Relaxed structures: P63/mmc TiSe(10-10) on Fm-3m Cu(111)

4 cells of TiSe(10-10) on 17 of Cu(111), with [0001] along [2-31]; the film is strained by +3.5% and −1.8% in the plane and −0.1% along its normal. The learned potential PET-MAD placed the film on the substrate, for up to three pairs of terminations. DFT then relaxed up to 6 Å on each side of the interface, with the rest of the substrate held and the rest of the film rigid, and the same atoms of each slab alone.

The strained slab of P63/mmc TiSe(10-10) alone (32 Se and 32 Ti atoms), relaxed in r2SCAN+rVV10:
64
Lattice="-1.262 6.5574 0 -13.8817 -2.1858 0 0 0 24" pbc="T T F"
Se -14.217 -0.304 6.484
Se -10.809 0.565 6.484
Se -7.277 0.788 6.484
Se -3.868 1.658 6.484
Ti -11.921 -1.34 7.706
Ti -9.054 -0.837 7.704
Ti -4.98 -0.248 7.706
Ti -2.113 0.256 7.704
Ti -13.109 1.599 7.734
Ti -9.034 2.195 7.684
Ti -6.168 2.692 7.734
Ti -2.093 3.288 7.684
Se -14.925 3.312 8.305
Se -11.37 3.51 8.313
Se -7.984 4.405 8.305
Se -4.429 4.603 8.313
Se -12.518 0.104 9.636
Se -5.577 1.197 9.636
Se -9.06 0.695 9.665
Se -2.12 1.788 9.665
Ti -14.537 1.579 10.24
Ti -7.596 2.672 10.241
Ti -10.448 -1.315 10.26
Ti -3.507 -0.222 10.26
Ti -7.028 -0.7 10.576
Ti -0.088 0.393 10.576
Ti -11.162 2.046 10.576
Ti -4.222 3.139 10.577
Se -13.166 3.426 11.445
Se -9.688 3.935 11.433
Se -6.225 4.519 11.445
Se -2.747 5.028 11.433
Se -14.261 -0.141 12.521
Se -10.791 0.406 12.521
Se -7.321 0.952 12.521
Se -3.85 1.499 12.521
Ti -12.225 -1.465 13.507
Ti -8.754 -0.919 13.507
Ti -5.284 -0.373 13.507
Ti -1.813 0.174 13.507
Ti -12.828 1.724 13.51
Ti -9.358 2.27 13.51
Ti -5.888 2.817 13.51
Ti -2.417 3.363 13.51
Se -14.895 3.138 14.281
Se -11.425 3.684 14.281
Se -7.955 4.231 14.281
Se -4.484 4.777 14.281
Se -12.521 0.131 15.643
Se -9.051 0.677 15.643
Se -5.581 1.224 15.643
Se -2.11 1.77 15.643
Ti -13.899 -1.986 16.22
Ti -10.429 -1.439 16.22
Ti -6.958 -0.893 16.22
Ti -3.488 -0.346 16.22
Ti -14.611 1.697 16.216
Ti -11.141 2.243 16.216
Ti -7.67 2.79 16.216
Ti -4.2 3.336 16.216
Se -13.151 3.407 17.474
Se -9.681 3.954 17.474
Se -6.21 4.5 17.474
Se -2.74 5.047 17.474
